CsCaAs (P4/nmm)

CsCaAs was built from KCaAs (P4/nmm; itself a constructed crystal) by replacing K by Cs.

Method
r2SCAN: meta-GGA DFT (VASP), gave the structure
G0W0@PBEsol: many-body GW (VASP), at the r2SCAN geometry

Computing times, on virtual CPUs of a shared AMD EPYC server
Method | k-points | One run
r2SCAN (VASP) | 5×5×3 | not given
r2SCAN (GPAW) | 5×5×3 | 2.6 min on 2 CPUs
MS2 (GPAW) | 5×5×3 | 3.3 min on 4 CPUs
mBEEF (VASP) | 5×5×3 | not given
HSE06 (VASP) | 5×5×3 | not given
DD-r2SCANH (VASP) | 3×3×2 | not given
G0W0@PBEsol (VASP) | 3×3×2 | not given
evGW0@r2SCAN (VASP) | 3×3×2 | not given
One run is the wall time to compute the 6-atom cell from scratch, at fixed geometry with those k-points, plus any analysis of its bands, orbitals and charges, which differs between methods. One run of DD-r2SCANH (VASP) leaves out the run for its permittivity. Semilocal runs correct the energies, forces and stresses of HSE06 (VASP) for a coarse k-mesh, and a single run's time leaves them out.

The G0W0@PBEsol gap is rough, as its basis and k-mesh aren't fully converged. For the thermal conductivity, force constants were fitted to randomly displaced supercells, with k-meshes of their own, for the phonons' Boltzmann equation with three-phonon, four-phonon and isotope scattering. The crystal is perfect, ordered and at its 0 K volume, and conduction and scattering by electrons are left out. With r2SCAN or PBEsol, half of about 90 measured crystals came within a fifth and nine in ten within a factor of 2, not counting the softest and most anharmonic, for which no value is given. Heat that tunnels between modes is added, by Wigner's formula. Where no program gave Born charges under r2SCAN, PBEsol's were used, which in eleven tests changed a value by up to 4%.

Structure
The crystal is tetragonal (P4/nmm). Its primitive cell in extended XYZ format, in Å:
6
Lattice="5.1903 0 0 0 5.1903 0 0 0 8.3051" pbc="T T T"
Cs 2.595 0 3.096
Cs 0 2.595 5.209
Ca 0 0 0
Ca 2.595 2.595 0
As 2.595 0 6.844
As 0 2.595 1.461

Properties
Band gap (eV): r2SCAN gives 1.99, G0W0@PBEsol gives 2.30
Formation energy (eV/atom): r2SCAN gives −1.065
Volume per atom (Å³): r2SCAN gives 37.29
Mean lattice thermal conductivity at 300 K (W/(m K)): r2SCAN gives 1.59

In r2SCAN the gap is indirect; the valence edge is mainly As p. The self-consistent evGW0@r2SCAN in the program VASP gives a band gap of 2.63 eV. BLYP in the program Quantum ESPRESSO disagrees on the band gap, giving 1.36 eV. All-electron WC+SOC in the program FLEUR disagrees on the band gap, giving 1.38 eV.

Stability
At 0 K, r2SCAN finds no imaginary vibration at the zone centre.